Relaxed point defects in Th2Ba2SbAs3 (R-3m)

Each is one defect in a periodic cell, named by the atoms that it adds and removes. Nearby atoms may have rearranged, and its site needn't be the most stable one. Unless it was free, the lattice is the bulk crystal's, which may come from another functional.

Th in place of one Sb atom (As24Ba16Sb7Th17, charge -2, atomic moments summing to 0.7 μB), loosely relaxed in r2SCAN+rVV10:
64
Lattice="-8.9557 -5.1706 7.6442 0 10.3412 7.6442 -8.9557 5.1706 -7.6442" pbc="T T T"
Th -8.957 5.17 -7.634
Ba -13.376 2.604 -3.795
Ba -4.535 2.607 -3.796
Ba -8.952 10.285 -3.805
Th -9.011 5.276 -1.834
As -11.187 1.242 -1.595
As -15.664 1.294 -1.612
As -6.725 1.257 -1.587
As -2.25 1.296 -1.612
As -13.441 5.198 -1.632
As -4.467 5.196 -1.629
As -11.212 9.069 -1.591
As -6.683 9.08 -1.595
As -8.955 12.919 -1.604
Th -13.418 0.006 -0.005
Th -8.955 -0.007 0.016
Th -4.497 0.009 -0.008
Th -15.643 3.882 -0.02
Th -11.098 3.902 -0.002
Th -6.83 3.936 -0.006
Th -2.27 3.883 -0.02
Th -13.407 7.736 0.004
Th -8.937 7.691 0.036
Th -4.501 7.74 0.003
Th -11.189 11.62 0.001
Th -6.72 11.622 0.002
As -8.953 2.526 1.668
Sb -13.403 2.604 1.705
Sb -4.535 2.618 1.684
As -11.219 6.473 1.675
As -6.677 6.478 1.693
Sb -8.955 10.332 1.744
Ba -2.332 1.351 3.727
Ba -8.956 -2.581 3.83
Ba -15.62 1.321 3.76
Ba -11.201 1.302 3.818
Ba -6.714 1.3 3.818
Ba -13.426 5.157 3.821
Ba -8.955 5.167 3.834
Ba -4.476 5.155 3.827
Ba -15.655 9.032 3.825
Ba -11.183 9.043 3.832
Ba -2.255 9.034 3.826
Ba -6.728 9.053 3.838
Ba -8.954 12.889 3.817
Sb -8.956 0.008 5.903
Sb -13.429 7.748 5.914
Sb -4.482 7.748 5.916
As -11.183 3.879 6.073
As -6.725 3.878 6.071
As -8.955 7.728 6.074
Th -8.955 2.573 7.657
Th -11.202 6.457 7.662
Th -6.71 6.455 7.662
As -8.958 -2.553 9.187
As -6.727 1.276 9.25
As -15.663 9.047 9.219
As -2.253 9.049 9.218
As -11.182 1.276 9.251
As -13.436 5.179 9.253
As -4.473 5.179 9.251
As -11.215 9.029 9.261
As -6.696 9.029 9.261
Sb -8.955 5.161 9.405

Th in place of one Ba atom (As48Ba31Sb16Th33, charge +2), relaxed in r2SCAN+rVV10:
128
Lattice="-8.9557 -15.5117 0 -17.9114 0 0 -8.9557 -5.1706 -15.2883" pbc="T T T"
Th -24.621 -16.813 -15.28
Th -20.146 -16.81 -15.278
Th -22.379 -12.929 -15.282
Th -24.62 -9.046 -15.282
Th -20.15 -9.045 -15.282
Th -22.383 -5.175 -15.279
Th -17.915 -5.171 -15.287
As -26.867 -18.093 -13.687
As -17.902 -18.093 -13.688
As -29.095 -14.192 -13.732
As -24.65 -14.213 -13.696
As -20.118 -14.213 -13.699
As -15.672 -14.193 -13.734
As -22.385 -10.334 -13.687
As -13.43 -10.336 -13.73
As -24.621 -6.471 -13.683
As -20.149 -6.471 -13.68
As -15.645 -6.484 -13.719
As -11.213 -6.486 -13.72
Sb -26.884 -10.349 -13.571
Sb -17.888 -10.348 -13.57
Sb -31.34 -18.095 -13.542
Sb -22.384 -18.126 -13.55
Ba -31.339 -15.516 -11.462
Ba -26.871 -15.517 -11.459
Ba -22.383 -15.516 -11.461
Ba -17.897 -15.514 -11.464
Ba -24.632 -11.625 -11.461
Ba -20.136 -11.629 -11.463
Ba -15.66 -11.635 -11.471
Ba -11.198 -11.635 -11.47
Ba -26.862 -7.761 -11.463
Ba -22.386 -7.751 -11.453
Ba -17.906 -7.76 -11.461
Ba -13.429 -7.767 -11.471
Ba -24.614 -3.885 -11.453
Ba -20.154 -3.884 -11.452
Ba -15.676 -3.891 -11.459
Ba -11.181 -3.893 -11.461
Sb -22.384 -12.904 -9.374
Sb -13.428 -12.936 -9.381
Sb -17.927 -5.17 -9.353
Sb -8.929 -5.171 -9.356
As -29.095 -16.837 -9.191
As -24.65 -16.818 -9.223
As -20.115 -16.82 -9.222
As -15.673 -16.837 -9.192
As -26.866 -12.938 -9.235
As -17.901 -12.939 -9.236
As -24.6 -9.034 -9.205
As -20.17 -9.033 -9.204
As -15.661 -9.049 -9.242
As -11.194 -9.048 -9.242
As -22.382 -5.184 -9.192
As -13.427 -5.186 -9.236
Th -24.621 -14.221 -7.644
Th -20.147 -14.22 -7.644
Th -15.664 -14.22 -7.631
Th -11.193 -14.22 -7.631
Th -22.385 -10.325 -7.605
Th -17.899 -10.347 -7.639
Th -13.427 -10.346 -7.644
Th -8.958 -10.346 -7.638
Th -24.624 -6.481 -7.618
Th -20.143 -6.482 -7.616
Th -15.665 -6.474 -7.642
Th -11.191 -6.474 -7.641
Th -17.896 -2.59 -7.621
Th -13.43 -2.591 -7.641
Th -8.957 -2.592 -7.618
Th -4.474 -2.591 -7.602
As -22.385 -15.508 -6.057
As -11.176 -3.883 -6.05
As -13.429 -15.503 -6.039
As -24.613 -11.639 -6.049
As -20.158 -11.637 -6.046
As -15.663 -11.641 -6.046
As -11.196 -11.642 -6.044
As -17.901 -7.756 -6.048
As -8.955 -7.755 -6.047
As -15.684 -3.883 -6.047
Sb -26.857 -15.517 -5.902
Sb -17.913 -15.517 -5.903
Sb -13.43 -7.761 -5.904
Sb -22.386 -7.657 -5.773
As -20.304 -3.984 -5.827
As -6.558 -3.985 -5.83
Ba -15.685 -16.781 -3.811
Ba -11.174 -16.781 -3.809
Ba -26.861 -12.931 -3.816
Ba -22.386 -12.939 -3.819
Ba -17.907 -12.929 -3.817
Ba -13.429 -12.922 -3.818
Ba -24.639 -9.08 -3.825
Ba -20.13 -9.077 -3.825
Ba -15.659 -9.057 -3.818
Ba -11.197 -9.056 -3.819
Th -22.382 -5.175 -3.815
Ba -17.881 -5.176 -3.817
Ba -13.427 -5.175 -3.818
Ba -8.976 -5.173 -3.818
Ba -15.66 -1.291 -3.816
Ba -11.197 -1.291 -3.817
Sb -4.476 -2.688 -1.862
As -20.318 -6.353 -1.82
As -6.558 -6.365 -1.804
Sb -17.9 -10.34 -1.731
Sb -8.955 -10.342 -1.732
Sb -13.427 -2.588 -1.734
As -24.614 -14.22 -1.589
As -20.152 -14.218 -1.59
As -15.655 -14.221 -1.588
As -11.202 -14.221 -1.586
As -22.383 -10.358 -1.596
As -13.427 -10.353 -1.577
As -15.681 -6.468 -1.584
As -11.175 -6.466 -1.587
As -17.901 -2.595 -1.587
As -8.955 -2.593 -1.586
Th -24.621 -11.64 -0.004
Th -20.147 -11.64 -0.003
Th -22.382 -7.757 -0.034
Th -17.883 -7.766 -0.004
Th -8.958 -7.759 -0.015
Th -20.146 -3.868 -0.02
Th -6.715 -3.865 -0.016
Th -17.9 -0.001 0.001
Th -4.471 -0.024 -0.029

Ba in place of one Th atom (As48Ba33Sb16Th31, charge -2), relaxed in r2SCAN+rVV10:
128
Lattice="-8.9557 -15.5117 0 -17.9114 0 0 -8.9557 -5.1706 -15.2883" pbc="T T T"
Th -17.912 -12.929 -15.285
Th -20.152 -9.047 -15.285
Th -15.671 -9.046 -15.285
As -26.868 -18.082 -13.684
As -29.094 -14.227 -13.685
As -24.641 -14.226 -13.683
As -20.153 -14.193 -13.688
As -15.672 -14.194 -13.688
As -22.368 -10.355 -13.688
As -13.455 -10.355 -13.688
As -20.128 -6.475 -13.688
As -15.698 -6.474 -13.687
As -17.913 -17.862 -13.606
As -24.424 -6.581 -13.606
As -11.398 -6.579 -13.603
Sb -31.338 -18.092 -13.55
Sb -22.397 -18.092 -13.548
Sb -26.869 -10.351 -13.547
Sb -17.912 -10.342 -13.545
Ba -33.59 -19.393 -11.502
Ba -20.143 -19.392 -11.501
Ba -26.867 -15.512 -11.47
Ba -22.383 -15.513 -11.475
Ba -17.911 -15.454 -11.452
Ba -13.439 -15.514 -11.476
Ba -24.628 -11.627 -11.476
Ba -20.152 -11.635 -11.471
Ba -15.669 -11.635 -11.47
Ba -11.195 -11.628 -11.476
Ba -22.34 -7.784 -11.452
Ba -17.912 -7.753 -11.47
Ba -13.483 -7.785 -11.451
Ba -26.866 -7.748 -11.504
Ba -20.155 -3.881 -11.476
Ba -15.667 -3.882 -11.476
Sb -22.393 -12.928 -9.383
Sb -13.426 -12.929 -9.383
Sb -17.91 -5.163 -9.383
Sb -8.954 -5.171 -9.402
As -29.097 -16.8 -9.238
As -24.636 -16.799 -9.237
As -20.144 -16.801 -9.236
As -15.677 -16.801 -9.236
As -26.866 -12.937 -9.237
As -17.911 -12.925 -9.224
As -24.623 -9.046 -9.236
As -20.148 -9.049 -9.225
As -15.674 -9.049 -9.225
As -11.199 -9.046 -9.236
As -22.388 -5.176 -9.235
As -13.433 -5.176 -9.235
Th -11.191 -6.461 -7.654
Th -6.721 -6.461 -7.654
Th -8.956 -2.59 -7.655
Th -26.867 -18.092 -7.635
Th -29.102 -14.221 -7.636
Th -24.632 -14.221 -7.635
Th -20.153 -14.224 -7.645
Th -15.669 -14.224 -7.645
Th -22.394 -10.34 -7.644
Th -17.912 -10.341 -7.645
Th -13.428 -10.342 -7.645
Th -8.956 -10.341 -7.645
Th -20.153 -6.459 -7.645
Th -15.669 -6.458 -7.645
Th -13.434 -2.585 -7.645
Th -4.478 -2.585 -7.645
As -22.39 -15.506 -6.054
As -13.435 -15.506 -6.054
As -24.624 -11.636 -6.054
As -20.149 -11.633 -6.064
As -15.675 -11.633 -6.065
As -11.2 -11.636 -6.053
As -17.912 -7.757 -6.065
As -8.957 -7.745 -6.053
As -20.146 -3.881 -6.053
As -15.678 -3.881 -6.053
As -11.187 -3.883 -6.052
As -6.726 -3.883 -6.051
Sb -26.87 -15.511 -5.887
Sb -17.913 -15.52 -5.906
Sb -22.397 -7.753 -5.906
Sb -13.43 -7.754 -5.906
Ba -22.341 -12.897 -3.838
Ba -17.911 -12.929 -3.818
Ba -13.483 -12.898 -3.837
Ba -8.957 -12.933 -3.785
Ba -11.195 -9.054 -3.813
Ba -6.717 -9.055 -3.812
Ba -20.154 -9.047 -3.818
Ba -15.67 -9.048 -3.818
Ba -17.912 -5.228 -3.837
Ba -13.44 -5.169 -3.814
Ba -8.956 -5.17 -3.819
Ba -4.472 -5.168 -3.813
Ba -15.68 -1.29 -3.788
Ba -11.2 -1.289 -3.812
Ba -6.712 -1.289 -3.813
Ba -2.234 -1.29 -3.786
As -24.425 -14.103 -1.684
As -11.399 -14.101 -1.682
Sb -17.911 -10.34 -1.743
Sb -8.954 -10.331 -1.74
As -17.91 -2.82 -1.682
Sb -13.426 -2.59 -1.739
Sb -4.486 -2.59 -1.738
As -20.125 -14.208 -1.601
As -15.695 -14.207 -1.6
As -22.367 -10.327 -1.6
As -13.455 -10.327 -1.6
As -20.151 -6.488 -1.6
As -15.67 -6.489 -1.601
As -11.182 -6.456 -1.605
As -6.729 -6.455 -1.603
As -8.955 -2.6 -1.604
Th -20.152 -11.636 -0.003
Th -15.671 -11.635 -0.002
Th -11.191 -11.636 0
Th -6.72 -11.639 0
Th -17.911 -7.753 -0.002
Th -13.434 -7.756 0
Th -4.478 -7.756 0.001
Th -15.676 -3.876 0.001
Th -2.236 -3.872 0.001
Th -13.439 0.001 0
Th -8.956 0 0
Th -4.472 -0.001 0.001
Ba 0 0 0
